LaCuAs (P63/mmc)

This crystal was built from LaAgAs (P63/mmc; itself a constructed crystal) by replacing Ag by Cu.

How was it computed?
r2SCAN: meta-GGA DFT (our DFT code), gave the structure
HSE06: hybrid DFT (our DFT code), relaxed for itself
PBEsol: plane-wave DFT (our DFT code), relaxed for itself
PET-MAD-S 1.6: machine-learned potential, relaxed for itself

Computing times, on virtual CPUs of a shared AMD EPYC server
Method | k-points | One run
r2SCAN (our DFT code) | 10×10×5 | 31 s on 1 CPU
PBEsol (our DFT code) | 10×10×5 | 22 s on 1 CPU
r2SCAN+D3(BJ) (VASP) | 10×10×5 | not given
HSE06 (our DFT code) | 8×8×4 | 37 s on 4 CPUs
HISS (our DFT code) | 8×8×4 | 42 s on 4 CPUs
PET-MAD-S 1.6 | n/a | under 1 s on 1 CPU
One run is the wall time to compute the 6-atom cell from scratch, at fixed geometry with those k-points, plus any analysis of its bands, orbitals and charges, which differs between methods.

HSE06 tends to make a metal's bands too wide and its moments too large, so a GGA is often nearer to measurement. The density of states is a broadened average over interpolated bands, and can be 20% or more from the value at the Fermi level itself.

Where are the atoms?
The crystal is hexagonal, P63/mmc (No. 194), with a = 4.150 Å, c = 8.642 Å. Its sites are As 2d (2/3, 1/3, 1/4); Cu 2c (1/3, 2/3, 1/4); La 2a (0, 0, 0).

What does the calculation predict?
Property | r2SCAN | HSE06 | PBEsol | PET-MAD-S 1.6
Formation energy (eV/atom) | −1.069 | −1.095 | −0.952 | −1.059
Volume per atom (Å³) | 21.48 | 21.52 | 20.73 | 21.43
Bulk modulus (GPa) | n/a | 89 | 97 | 80
Density of states at E_F (states/eV per atom) | 0.71 | 0.68 | 0.80 | n/a
Shear modulus (GPa) | n/a | 59 | 60 | 41
Debye temperature from elasticity (K) | n/a | 340 | 342 | 287
Highest phonon at Γ (cm⁻¹) | 234 | 233 | 244 | 204

It has no band gap in r2SCAN, and the states at the Fermi level are mainly La d. It has none in HSE06 or HISS either.

What is known of its stability?
At 0 K, r2SCAN finds no imaginary vibration at the zone centre.